Relaxed structures from a DFT study of Al at the Σ11 (113)[1-10] symmetric tilt grain boundary in fcc Cu

They can include metastable forms and reference structures, such as a clean host or a free molecule. Learned potentials proposed many of the starting structures, and made any amorphous part.

A periodic cell (AlCu175), relaxed in r2SCAN with the first 24 atoms held:
176
Lattice="5.0567 -8.3857 0 5.0567 8.3857 0 0 0 24.0057" pbc="T T T"
Cu 5.689 -6.271 0
Cu 1.896 -2.078 0
Cu 4.424 -2.078 0
Cu 6.953 -2.078 0
Cu 3.16 2.115 0
Cu 5.689 2.115 0
Cu 8.217 2.115 0
Cu 4.424 6.308 0
Cu 3.16 -3.997 1.195
Cu 5.689 -3.997 1.195
Cu 1.896 0.196 1.195
Cu 4.425 0.196 1.195
Cu 6.953 0.196 1.195
Cu 9.481 0.196 1.195
Cu 3.16 4.389 1.195
Cu 5.689 4.389 1.195
Cu 3.16 -3.997 22.811
Cu 5.689 -3.997 22.811
Cu 1.896 0.196 22.811
Cu 4.425 0.196 22.811
Cu 6.953 0.196 22.811
Cu 9.481 0.196 22.811
Cu 3.16 4.389 22.811
Cu 5.689 4.389 22.811
Cu 4.427 -5.914 2.202
Cu 3.164 -1.721 2.201
Cu 5.692 -1.721 2.201
Cu 8.22 -1.722 2.201
Cu 1.898 2.471 2.202
Cu 4.427 2.471 2.201
Cu 6.955 2.471 2.201
Cu 5.692 6.664 2.202
Cu 4.43 -3.623 3.326
Cu 6.957 -3.623 3.326
Cu 0.637 0.569 3.325
Cu 3.166 0.569 3.325
Cu 5.694 0.569 3.324
Cu 8.222 0.569 3.325
Cu 4.429 4.761 3.325
Cu 6.958 4.762 3.324
Cu 5.697 -5.534 4.372
Cu 1.906 -1.342 4.369
Cu 4.434 -1.342 4.37
Cu 6.961 -1.342 4.371
Cu 3.168 2.851 4.37
Cu 5.697 2.851 4.369
Cu 8.225 2.851 4.37
Cu 4.433 7.043 4.37
Cu 3.172 -3.243 5.469
Cu 5.7 -3.243 5.472
Cu 1.907 0.95 5.467
Cu 4.437 0.95 5.466
Cu 6.963 0.951 5.467
Cu 9.492 0.95 5.468
Cu 3.171 5.143 5.469
Cu 5.7 5.143 5.467
Cu 4.438 -5.15 6.527
Cu 6.968 -5.15 6.526
Cu 0.647 -0.958 6.522
Cu 3.176 -0.957 6.524
Cu 5.703 -0.957 6.527
Cu 8.231 -0.957 6.525
Cu 4.44 3.236 6.524
Cu 6.967 3.236 6.524
Cu 5.705 -7.052 7.62
Cu 1.913 -2.858 7.622
Cu 4.441 -2.856 7.627
Cu 6.971 -2.856 7.627
Cu 3.179 1.334 7.62
Cu 5.705 1.335 7.622
Cu 8.232 1.334 7.621
Cu 4.442 5.528 7.622
Cu 3.177 -4.768 8.67
Cu 5.708 -4.766 8.668
Cu 1.917 -0.58 8.666
Cu 4.444 -0.575 8.672
Cu 6.972 -0.575 8.674
Cu 9.501 -0.579 8.667
Cu 3.183 3.617 8.669
Cu 5.708 3.615 8.668
Cu 4.44 -6.676 9.786
Cu 3.178 -2.479 9.795
Cu 5.71 -2.475 9.797
Cu 8.243 -2.478 9.796
Cu 1.923 1.708 9.784
Cu 4.448 1.712 9.792
Cu 6.971 1.714 9.793
Cu 5.711 5.898 9.791
Cu 4.44 -4.391 10.805
Cu 6.982 -4.392 10.804
Cu 0.654 -0.225 10.8
Cu 3.184 -0.209 10.806
Cu 5.71 -0.201 10.809
Cu 8.236 -0.207 10.807
Cu 4.451 3.985 10.805
Cu 6.97 3.986 10.806
Al 5.713 -6.332 12.004
Cu 1.924 -2.135 12.004
Cu 4.452 -2.121 12.004
Cu 6.98 -2.122 12.003
Cu 3.203 2.072 12.003
Cu 5.716 2.063 12.004
Cu 8.228 2.073 12.005
Cu 4.45 6.251 12.004
Cu 4.443 -4.39 13.203
Cu 6.985 -4.391 13.201
Cu 0.662 -0.224 13.207
Cu 3.193 -0.208 13.2
Cu 5.718 -0.201 13.198
Cu 8.244 -0.208 13.2
Cu 4.455 3.986 13.201
Cu 6.974 3.986 13.202
Cu 4.446 -6.676 14.223
Cu 3.182 -2.478 14.212
Cu 5.715 -2.475 14.21
Cu 8.246 -2.478 14.211
Cu 1.928 1.71 14.221
Cu 4.453 1.713 14.214
Cu 6.976 1.713 14.215
Cu 5.714 5.899 14.216
Cu 3.18 -4.768 15.338
Cu 5.712 -4.765 15.339
Cu 1.921 -0.579 15.341
Cu 4.449 -0.575 15.334
Cu 6.977 -0.574 15.334
Cu 9.505 -0.578 15.341
Cu 3.186 3.618 15.337
Cu 5.711 3.616 15.339
Cu 5.71 -7.051 16.386
Cu 1.916 -2.858 16.384
Cu 4.444 -2.856 16.38
Cu 6.974 -2.855 16.38
Cu 3.183 1.335 16.385
Cu 5.709 1.335 16.384
Cu 8.235 1.335 16.386
Cu 4.445 5.529 16.384
Cu 4.441 -5.151 17.48
Cu 6.971 -5.15 17.48
Cu 0.649 -0.958 17.485
Cu 3.179 -0.957 17.482
Cu 5.706 -0.957 17.48
Cu 8.233 -0.956 17.483
Cu 4.442 3.236 17.483
Cu 6.969 3.236 17.483
Cu 3.174 -3.243 18.536
Cu 5.702 -3.243 18.534
Cu 1.91 0.951 18.539
Cu 4.439 0.951 18.539
Cu 6.965 0.951 18.539
Cu 9.494 0.95 18.538
Cu 3.173 5.144 18.537
Cu 5.702 5.143 18.539
Cu 5.699 -5.535 19.635
Cu 1.907 -1.343 19.637
Cu 4.435 -1.343 19.637
Cu 6.962 -1.343 19.637
Cu 3.171 2.851 19.637
Cu 5.699 2.851 19.637
Cu 8.227 2.85 19.636
Cu 4.433 7.043 19.637
Cu 4.431 -3.624 20.68
Cu 6.958 -3.624 20.68
Cu 0.638 0.568 20.681
Cu 3.166 0.569 20.682
Cu 5.694 0.569 20.683
Cu 8.223 0.569 20.681
Cu 4.43 4.762 20.681
Cu 6.959 4.762 20.681
Cu 4.428 -5.914 21.804
Cu 3.163 -1.721 21.805
Cu 5.691 -1.722 21.805
Cu 8.219 -1.721 21.805
Cu 1.899 2.471 21.804
Cu 4.427 2.472 21.805
Cu 6.956 2.472 21.804
Cu 5.691 6.664 21.804

A periodic cell (AlCu175), relaxed in r2SCAN with the first 24 atoms held:
176
Lattice="5.0567 -8.3857 0 5.0567 8.3857 0 0 0 24.0057" pbc="T T T"
Cu 5.689 -6.271 0
Cu 1.896 -2.078 0
Cu 4.424 -2.078 0
Cu 6.953 -2.078 0
Cu 3.16 2.115 0
Cu 5.689 2.115 0
Cu 8.217 2.115 0
Cu 4.424 6.308 0
Cu 3.16 -3.997 1.195
Cu 5.689 -3.997 1.195
Cu 1.896 0.196 1.195
Cu 4.425 0.196 1.195
Cu 6.953 0.196 1.195
Cu 9.481 0.196 1.195
Cu 3.16 4.389 1.195
Cu 5.689 4.389 1.195
Cu 3.16 -3.997 22.811
Cu 5.689 -3.997 22.811
Cu 1.896 0.196 22.811
Cu 4.425 0.196 22.811
Cu 6.953 0.196 22.811
Cu 9.481 0.196 22.811
Cu 3.16 4.389 22.811
Cu 5.689 4.389 22.811
Cu 4.427 -5.914 2.201
Cu 3.164 -1.721 2.201
Cu 5.692 -1.721 2.202
Cu 8.219 -1.721 2.203
Cu 1.899 2.472 2.202
Cu 4.427 2.471 2.201
Cu 6.956 2.472 2.2
Cu 5.691 6.664 2.202
Cu 4.43 -3.623 3.325
Cu 6.958 -3.622 3.327
Cu 0.637 0.57 3.324
Cu 3.166 0.57 3.324
Cu 5.695 0.57 3.325
Cu 8.222 0.57 3.325
Cu 4.429 4.763 3.325
Cu 6.958 4.763 3.324
Cu 5.697 -5.534 4.37
Cu 1.905 -1.341 4.369
Cu 4.434 -1.341 4.371
Cu 6.961 -1.34 4.374
Cu 3.168 2.852 4.37
Cu 5.697 2.852 4.367
Cu 8.224 2.852 4.368
Cu 4.432 7.045 4.371
Cu 3.171 -3.24 5.466
Cu 5.699 -3.241 5.47
Cu 1.907 0.952 5.465
Cu 4.436 0.952 5.467
Cu 6.964 0.952 5.47
Cu 9.491 0.953 5.468
Cu 3.171 5.145 5.47
Cu 5.699 5.146 5.466
Cu 4.436 -5.148 6.523
Cu 6.967 -5.148 6.525
Cu 0.646 -0.954 6.524
Cu 3.174 -0.954 6.523
Cu 5.703 -0.953 6.53
Cu 8.232 -0.953 6.53
Cu 4.44 3.237 6.522
Cu 6.966 3.238 6.521
Cu 5.706 -7.05 7.62
Cu 1.912 -2.855 7.618
Cu 4.438 -2.853 7.622
Cu 6.969 -2.852 7.623
Cu 3.177 1.335 7.618
Cu 5.705 1.339 7.625
Cu 8.234 1.34 7.626
Cu 4.443 5.532 7.622
Cu 3.173 -4.766 8.667
Cu 5.699 -4.769 8.67
Cu 1.915 -0.581 8.669
Cu 4.441 -0.571 8.672
Cu 6.972 -0.568 8.676
Cu 9.503 -0.571 8.673
Cu 3.185 3.614 8.668
Cu 5.711 3.619 8.666
Cu 4.443 -6.675 9.799
Cu 3.176 -2.48 9.793
Cu 5.7 -2.469 9.796
Cu 8.245 -2.47 9.796
Cu 1.917 1.695 9.788
Cu 4.447 1.71 9.797
Cu 6.973 1.718 9.798
Cu 5.712 5.905 9.793
Cu 4.415 -4.4 10.808
Al 6.97 -4.398 10.825
Cu 0.653 -0.214 10.809
Cu 3.182 -0.214 10.809
Cu 5.711 -0.2 10.811
Cu 8.237 -0.2 10.81
Cu 4.468 3.985 10.806
Cu 6.97 3.986 10.809
Cu 5.71 -6.331 12.012
Cu 1.925 -2.134 12.005
Cu 4.451 -2.124 12.009
Cu 6.981 -2.115 12.016
Cu 3.191 2.056 12.012
Cu 5.719 2.064 12.009
Cu 8.24 2.063 12.009
Cu 4.455 6.261 12.007
Cu 4.458 -4.401 13.203
Cu 6.982 -4.405 13.232
Cu 0.663 -0.212 13.201
Cu 3.187 -0.211 13.201
Cu 5.716 -0.203 13.202
Cu 8.249 -0.204 13.202
Cu 4.452 3.986 13.201
Cu 6.984 3.984 13.198
Cu 4.453 -6.675 14.214
Cu 3.187 -2.484 14.211
Cu 5.714 -2.478 14.22
Cu 8.246 -2.478 14.219
Cu 1.923 1.702 14.223
Cu 4.45 1.71 14.213
Cu 6.98 1.71 14.214
Cu 5.716 5.901 14.211
Cu 3.184 -4.772 15.334
Cu 5.71 -4.775 15.346
Cu 1.92 -0.583 15.337
Cu 4.446 -0.578 15.335
Cu 6.977 -0.577 15.335
Cu 9.508 -0.577 15.336
Cu 3.189 3.611 15.345
Cu 5.715 3.614 15.333
Cu 5.709 -7.054 16.387
Cu 1.917 -2.861 16.382
Cu 4.443 -2.86 16.383
Cu 6.974 -2.862 16.383
Cu 3.181 1.331 16.386
Cu 5.708 1.333 16.381
Cu 8.238 1.334 16.382
Cu 4.448 5.527 16.383
Cu 4.439 -5.152 17.483
Cu 6.971 -5.154 17.485
Cu 0.65 -0.96 17.482
Cu 3.177 -0.96 17.482
Cu 5.706 -0.96 17.478
Cu 8.235 -0.959 17.478
Cu 4.444 3.234 17.483
Cu 6.97 3.234 17.481
Cu 3.173 -3.244 18.538
Cu 5.702 -3.245 18.536
Cu 1.909 0.948 18.54
Cu 4.438 0.948 18.538
Cu 6.966 0.948 18.536
Cu 9.494 0.948 18.538
Cu 3.175 5.142 18.537
Cu 5.703 5.142 18.538
Cu 5.698 -5.537 19.636
Cu 1.906 -1.344 19.637
Cu 4.435 -1.344 19.636
Cu 6.963 -1.344 19.634
Cu 3.171 2.849 19.637
Cu 5.699 2.849 19.637
Cu 8.226 2.849 19.637
Cu 4.434 7.042 19.636
Cu 4.431 -3.625 20.681
Cu 6.959 -3.625 20.68
Cu 0.637 0.568 20.682
Cu 3.166 0.568 20.682
Cu 5.695 0.568 20.681
Cu 8.222 0.568 20.681
Cu 4.431 4.761 20.681
Cu 6.959 4.761 20.682
Cu 4.427 -5.915 21.805
Cu 3.163 -1.722 21.804
Cu 5.692 -1.722 21.804
Cu 8.219 -1.722 21.804
Cu 1.898 2.471 21.804
Cu 4.427 2.471 21.805
Cu 6.955 2.471 21.805
Cu 5.691 6.664 21.804

A periodic cell (AlCu175), relaxed in r2SCAN with the first 24 atoms held:
176
Lattice="5.0567 -8.3857 0 5.0567 8.3857 0 0 0 24.0057" pbc="T T T"
Cu 5.689 -6.271 0
Cu 1.896 -2.078 0
Cu 4.424 -2.078 0
Cu 6.953 -2.078 0
Cu 3.16 2.115 0
Cu 5.689 2.115 0
Cu 8.217 2.115 0
Cu 4.424 6.308 0
Cu 3.16 -3.997 1.195
Cu 5.689 -3.997 1.195
Cu 1.896 0.196 1.195
Cu 4.425 0.196 1.195
Cu 6.953 0.196 1.195
Cu 9.481 0.196 1.195
Cu 3.16 4.389 1.195
Cu 5.689 4.389 1.195
Cu 3.16 -3.997 22.811
Cu 5.689 -3.997 22.811
Cu 1.896 0.196 22.811
Cu 4.425 0.196 22.811
Cu 6.953 0.196 22.811
Cu 9.481 0.196 22.811
Cu 3.16 4.389 22.811
Cu 5.689 4.389 22.811
Cu 4.427 -5.914 2.201
Cu 3.164 -1.721 2.2
Cu 5.692 -1.721 2.201
Cu 8.22 -1.721 2.202
Cu 1.899 2.473 2.203
Cu 4.427 2.472 2.201
Cu 6.955 2.472 2.2
Cu 5.691 6.664 2.201
Cu 4.431 -3.622 3.325
Cu 6.958 -3.622 3.328
Cu 0.637 0.57 3.324
Cu 3.166 0.571 3.324
Cu 5.695 0.571 3.323
Cu 8.221 0.571 3.324
Cu 4.429 4.764 3.325
Cu 6.958 4.763 3.324
Cu 5.696 -5.532 4.372
Cu 1.905 -1.341 4.366
Cu 4.434 -1.34 4.369
Cu 6.962 -1.339 4.372
Cu 3.17 2.854 4.372
Cu 5.697 2.854 4.368
Cu 8.226 2.854 4.369
Cu 4.433 7.046 4.37
Cu 3.171 -3.239 5.466
Cu 5.699 -3.238 5.472
Cu 1.907 0.952 5.465
Cu 4.438 0.953 5.464
Cu 6.964 0.954 5.467
Cu 9.49 0.953 5.465
Cu 3.172 5.149 5.473
Cu 5.7 5.148 5.467
Cu 4.435 -5.145 6.525
Cu 6.967 -5.144 6.524
Cu 0.647 -0.954 6.523
Cu 3.174 -0.956 6.522
Cu 5.702 -0.951 6.527
Cu 8.231 -0.95 6.528
Cu 4.442 3.241 6.524
Cu 6.967 3.239 6.522
Cu 5.698 -7.049 7.617
Cu 1.912 -2.861 7.623
Cu 4.436 -2.852 7.624
Cu 6.969 -2.846 7.628
Cu 3.183 1.335 7.614
Cu 5.707 1.339 7.622
Cu 8.23 1.34 7.623
Cu 4.444 5.534 7.626
Cu 3.175 -4.77 8.673
Cu 5.701 -4.756 8.671
Cu 1.914 -0.59 8.671
Cu 4.445 -0.579 8.674
Cu 6.97 -0.569 8.676
Cu 9.496 -0.578 8.675
Cu 3.183 3.629 8.67
Cu 5.708 3.615 8.671
Cu 4.43 -6.676 9.802
Cu 3.178 -2.491 9.8
Cu 5.706 -2.474 9.801
Cu 8.237 -2.474 9.801
Al 1.915 1.715 9.808
Cu 4.457 1.709 9.8
Cu 6.972 1.71 9.8
Cu 5.708 5.895 9.8
Cu 4.44 -4.4 10.814
Cu 6.97 -4.379 10.823
Cu 0.64 -0.223 10.818
Cu 3.189 -0.224 10.818
Cu 5.712 -0.208 10.815
Cu 8.231 -0.209 10.816
Cu 4.445 3.984 10.812
Cu 6.971 3.976 10.811
Cu 5.709 -6.32 12.024
Cu 1.922 -2.136 12.007
Cu 4.455 -2.135 12.01
Cu 6.979 -2.121 12.014
Cu 3.192 2.065 12.022
Cu 5.718 2.06 12.01
Cu 8.241 2.06 12.012
Cu 4.446 6.25 12.009
Cu 4.453 -4.403 13.206
Cu 6.983 -4.399 13.211
Cu 0.661 -0.214 13.208
Cu 3.19 -0.214 13.208
Cu 5.716 -0.208 13.204
Cu 8.249 -0.208 13.204
Cu 4.455 3.982 13.204
Cu 6.982 3.981 13.202
Cu 4.45 -6.678 14.218
Cu 3.186 -2.487 14.213
Cu 5.714 -2.484 14.215
Cu 8.245 -2.484 14.215
Cu 1.923 1.707 14.219
Cu 4.452 1.707 14.217
Cu 6.979 1.707 14.214
Cu 5.716 5.899 14.212
Cu 3.183 -4.775 15.336
Cu 5.712 -4.775 15.338
Cu 1.92 -0.582 15.339
Cu 4.449 -0.582 15.338
Cu 6.977 -0.581 15.335
Cu 9.505 -0.581 15.338
Cu 3.187 3.611 15.338
Cu 5.713 3.611 15.336
Cu 5.709 -7.056 16.384
Cu 1.916 -2.863 16.382
Cu 4.444 -2.863 16.382
Cu 6.973 -2.863 16.381
Cu 3.181 1.33 16.384
Cu 5.709 1.33 16.384
Cu 8.236 1.33 16.384
Cu 4.446 5.524 16.382
Cu 4.441 -5.155 17.481
Cu 6.97 -5.154 17.48
Cu 0.648 -0.962 17.483
Cu 3.177 -0.962 17.482
Cu 5.705 -0.962 17.481
Cu 8.233 -0.962 17.481
Cu 4.442 3.232 17.482
Cu 6.97 3.232 17.481
Cu 3.173 -3.246 18.537
Cu 5.701 -3.246 18.536
Cu 1.909 0.947 18.537
Cu 4.438 0.947 18.538
Cu 6.965 0.947 18.538
Cu 9.494 0.947 18.537
Cu 3.173 5.14 18.537
Cu 5.702 5.14 18.537
Cu 5.698 -5.538 19.636
Cu 1.905 -1.345 19.636
Cu 4.434 -1.345 19.637
Cu 6.962 -1.345 19.636
Cu 3.17 2.848 19.636
Cu 5.699 2.849 19.637
Cu 8.227 2.848 19.636
Cu 4.433 7.041 19.636
Cu 4.43 -3.626 20.681
Cu 6.958 -3.626 20.68
Cu 0.637 0.567 20.681
Cu 3.166 0.567 20.681
Cu 5.694 0.567 20.682
Cu 8.223 0.567 20.681
Cu 4.43 4.76 20.681
Cu 6.958 4.76 20.681
Cu 4.427 -5.915 21.804
Cu 3.162 -1.722 21.804
Cu 5.691 -1.722 21.805
Cu 8.219 -1.722 21.804
Cu 1.899 2.471 21.804
Cu 4.427 2.471 21.804
Cu 6.956 2.471 21.804
Cu 5.691 6.663 21.804

A periodic cell (AlCu175), relaxed in r2SCAN with the first 24 atoms held:
176
Lattice="5.0567 -8.3857 0 5.0567 8.3857 0 0 0 24.0057" pbc="T T T"
Cu 5.689 -6.271 0
Cu 1.896 -2.078 0
Cu 4.424 -2.078 0
Cu 6.953 -2.078 0
Cu 3.16 2.115 0
Cu 5.689 2.115 0
Cu 8.217 2.115 0
Cu 4.424 6.308 0
Cu 3.16 -3.997 1.195
Cu 5.689 -3.997 1.195
Cu 1.896 0.196 1.195
Cu 4.425 0.196 1.195
Cu 6.953 0.196 1.195
Cu 9.481 0.196 1.195
Cu 3.16 4.389 1.195
Cu 5.689 4.389 1.195
Cu 3.16 -3.997 22.811
Cu 5.689 -3.997 22.811
Cu 1.896 0.196 22.811
Cu 4.425 0.196 22.811
Cu 6.953 0.196 22.811
Cu 9.481 0.196 22.811
Cu 3.16 4.389 22.811
Cu 5.689 4.389 22.811
Cu 4.426 -5.914 2.2
Cu 3.163 -1.721 2.2
Cu 5.693 -1.72 2.202
Cu 8.22 -1.72 2.204
Cu 1.899 2.472 2.201
Cu 4.428 2.472 2.2
Cu 6.957 2.472 2.199
Cu 5.691 6.665 2.202
Cu 4.43 -3.621 3.323
Cu 6.958 -3.621 3.327
Cu 0.636 0.572 3.325
Cu 3.166 0.57 3.322
Cu 5.695 0.571 3.324
Cu 8.222 0.571 3.326
Cu 4.43 4.765 3.327
Cu 6.958 4.765 3.323
Cu 5.695 -5.532 4.367
Cu 1.905 -1.338 4.369
Cu 4.433 -1.338 4.368
Cu 6.961 -1.337 4.375
Cu 3.169 2.853 4.367
Cu 5.699 2.853 4.365
Cu 8.225 2.855 4.368
Cu 4.433 7.049 4.375
Cu 3.171 -3.239 5.464
Cu 5.695 -3.236 5.468
Cu 1.908 0.954 5.465
Cu 4.435 0.952 5.464
Cu 6.963 0.957 5.471
Cu 9.492 0.958 5.472
Cu 3.171 5.15 5.469
Cu 5.703 5.149 5.467
Cu 4.435 -5.144 6.526
Cu 6.959 -5.148 6.519
Cu 3.173 -0.96 6.525
Cu 0.649 -0.948 6.528
Cu 5.698 -0.949 6.527
Cu 8.23 -0.945 6.531
Cu 4.444 3.236 6.517
Cu 6.969 3.241 6.524
Cu 5.701 -7.051 7.63
Cu 1.913 -2.858 7.624
Cu 4.435 -2.857 7.625
Cu 6.959 -2.842 7.624
Cu 3.176 1.32 7.623
Cu 5.707 1.333 7.628
Cu 8.232 1.343 7.631
Cu 4.445 5.542 7.623
Cu 3.175 -4.771 8.678
Cu 5.69 -4.769 8.679
Cu 1.912 -0.585 8.678
Cu 4.441 -0.585 8.678
Cu 6.97 -0.571 8.68
Cu 9.497 -0.571 8.679
Al 3.175 3.615 8.684
Cu 5.716 3.615 8.676
Cu 4.44 -6.676 9.808
Cu 3.177 -2.491 9.801
Cu 5.701 -2.481 9.805
Cu 8.233 -2.469 9.812
Cu 1.907 1.697 9.811
Cu 4.449 1.696 9.811
Cu 6.974 1.71 9.808
Cu 5.709 5.903 9.803
Cu 4.432 -4.406 10.818
Cu 6.953 -4.4 10.829
Cu 0.646 -0.216 10.815
Cu 3.179 -0.22 10.812
Cu 5.712 -0.215 10.816
Cu 8.236 -0.203 10.82
Cu 4.453 3.986 10.827
Cu 6.971 3.979 10.816
Cu 5.711 -6.326 12.013
Cu 1.922 -2.134 12.008
Cu 4.45 -2.133 12.01
Cu 6.98 -2.128 12.016
Cu 3.185 2.061 12.014
Cu 5.716 2.06 12.013
Cu 8.242 2.063 12.017
Cu 4.449 6.257 12.014
Cu 4.457 -4.403 13.206
Cu 6.986 -4.403 13.213
Cu 0.66 -0.211 13.204
Cu 3.186 -0.212 13.202
Cu 5.714 -0.211 13.205
Cu 8.243 -0.208 13.207
Cu 4.453 3.982 13.212
Cu 6.982 3.983 13.204
Cu 4.45 -6.678 14.216
Cu 3.186 -2.486 14.212
Cu 5.715 -2.485 14.214
Cu 8.244 -2.484 14.217
Cu 1.921 1.707 14.215
Cu 4.448 1.706 14.215
Cu 6.976 1.708 14.215
Cu 5.716 5.9 14.213
Cu 3.184 -4.774 15.336
Cu 5.712 -4.775 15.339
Cu 1.919 -0.581 15.336
Cu 4.446 -0.582 15.336
Cu 6.974 -0.582 15.336
Cu 9.505 -0.581 15.336
Cu 3.185 3.61 15.341
Cu 5.713 3.61 15.338
Cu 5.707 -7.056 16.383
Cu 1.916 -2.862 16.382
Cu 4.444 -2.863 16.381
Cu 6.972 -2.863 16.383
Cu 3.179 1.33 16.383
Cu 5.706 1.329 16.383
Cu 8.235 1.33 16.382
Cu 4.446 5.523 16.383
Cu 4.44 -5.155 17.481
Cu 6.968 -5.155 17.483
Cu 0.648 -0.961 17.481
Cu 3.176 -0.962 17.481
Cu 5.704 -0.962 17.48
Cu 8.233 -0.961 17.481
Cu 4.441 3.231 17.483
Cu 6.969 3.231 17.482
Cu 3.173 -3.245 18.537
Cu 5.701 -3.246 18.537
Cu 1.908 0.947 18.538
Cu 4.436 0.947 18.538
Cu 6.964 0.947 18.537
Cu 9.493 0.947 18.537
Cu 3.173 5.14 18.537
Cu 5.702 5.14 18.538
Cu 5.697 -5.538 19.636
Cu 1.905 -1.344 19.636
Cu 4.434 -1.345 19.636
Cu 6.962 -1.345 19.635
Cu 3.169 2.848 19.637
Cu 5.698 2.848 19.637
Cu 8.226 2.848 19.636
Cu 4.433 7.041 19.636
Cu 4.43 -3.626 20.681
Cu 6.958 -3.626 20.68
Cu 0.637 0.567 20.681
Cu 3.165 0.567 20.681
Cu 5.694 0.567 20.681
Cu 8.222 0.567 20.681
Cu 4.43 4.76 20.681
Cu 6.959 4.761 20.681
Cu 4.426 -5.915 21.804
Cu 3.163 -1.722 21.804
Cu 5.691 -1.722 21.804
Cu 8.219 -1.722 21.804
Cu 1.898 2.471 21.804
Cu 4.426 2.471 21.805
Cu 6.955 2.471 21.805
Cu 5.691 6.664 21.804
